Relaxed point defects in Hf2AlN (P63/mmc)

Each is one defect in a periodic cell, named by the atoms that it adds and removes. Nearby atoms may have rearranged, and its site needn't be the most stable one. Unless it was free, the lattice is the bulk crystal's, which may come from another functional.

One interstitial Ni atom (Al18Hf36N18Ni), relaxed in r2SCAN with the lattice free:
73
Lattice="4.7868 8.291 0 4.7868 -8.291 0 0 0 -14.232" pbc="T T T"
N 4.788 2.763 -14.167
Hf 4.788 -4.613 -12.97
Hf 3.188 -1.841 -12.97
Hf 6.389 -1.841 -12.97
Hf 1.588 0.915 -12.968
Hf 7.989 0.915 -12.968
Hf 4.788 6.458 -12.968
Hf 4.788 0.908 -12.926
Hf 3.182 3.69 -12.926
Hf 6.395 3.69 -12.926
Al 4.788 -6.458 -10.681
Al 3.211 -3.675 -10.681
Al 6.366 -3.675 -10.681
Al 1.59 -0.918 -10.681
Al 4.788 -0.944 -10.681
Al 7.987 -0.918 -10.681
Al 3.164 1.825 -10.681
Al 6.413 1.825 -10.681
Al 4.788 4.638 -10.681
Hf 4.788 -4.613 -8.393
Hf 3.188 -1.841 -8.393
Hf 6.389 -1.841 -8.393
Hf 1.588 0.915 -8.394
Hf 4.788 0.908 -8.436
Hf 7.989 0.915 -8.394
Hf 3.182 3.69 -8.436
Hf 6.395 3.69 -8.436
Hf 4.788 6.458 -8.394
N 4.788 2.763 -7.195
N 3.2 -5.529 -7.129
N 6.377 -5.529 -7.129
N 1.6 -2.758 -7.129
N 4.788 -2.765 -7.119
N 7.977 -2.758 -7.129
N 0.002 -0.001 -7.099
N 3.189 -0.007 -7.129
N 6.388 -0.007 -7.129
Hf 3.22 1.857 -5.912
Hf 6.357 1.857 -5.912
Hf 4.788 4.574 -5.912
Hf 4.788 -6.469 -5.79
Hf 3.181 -3.693 -5.844
Hf 6.396 -3.693 -5.844
Hf 1.58 -0.913 -5.79
Hf 4.788 -0.909 -5.844
Hf 7.997 -0.913 -5.79
Al 4.788 -4.516 -3.565
Al 3.271 -1.889 -3.565
Al 6.305 -1.889 -3.565
Ni 0.002 -0.001 -3.565
Al 4.788 0.951 -3.565
Al 1.936 1.116 -3.565
Al 7.641 1.116 -3.565
Al 3.22 3.668 -3.565
Al 6.357 3.668 -3.565
Al 4.788 6.056 -3.565
Hf 4.788 -6.469 -1.341
Hf 3.181 -3.693 -1.286
Hf 6.396 -3.693 -1.286
Hf 1.58 -0.913 -1.341
Hf 4.788 -0.909 -1.286
Hf 7.997 -0.913 -1.341
Hf 3.22 1.857 -1.219
Hf 6.357 1.857 -1.219
Hf 4.788 4.574 -1.219
N 3.2 -5.529 -0.002
N 6.377 -5.529 -0.002
N 1.6 -2.758 -0.002
N 4.788 -2.765 -0.011
N 7.977 -2.758 -0.002
N 0.002 -0.001 -0.032
N 3.189 -0.007 -0.002
N 6.388 -0.007 -0.002
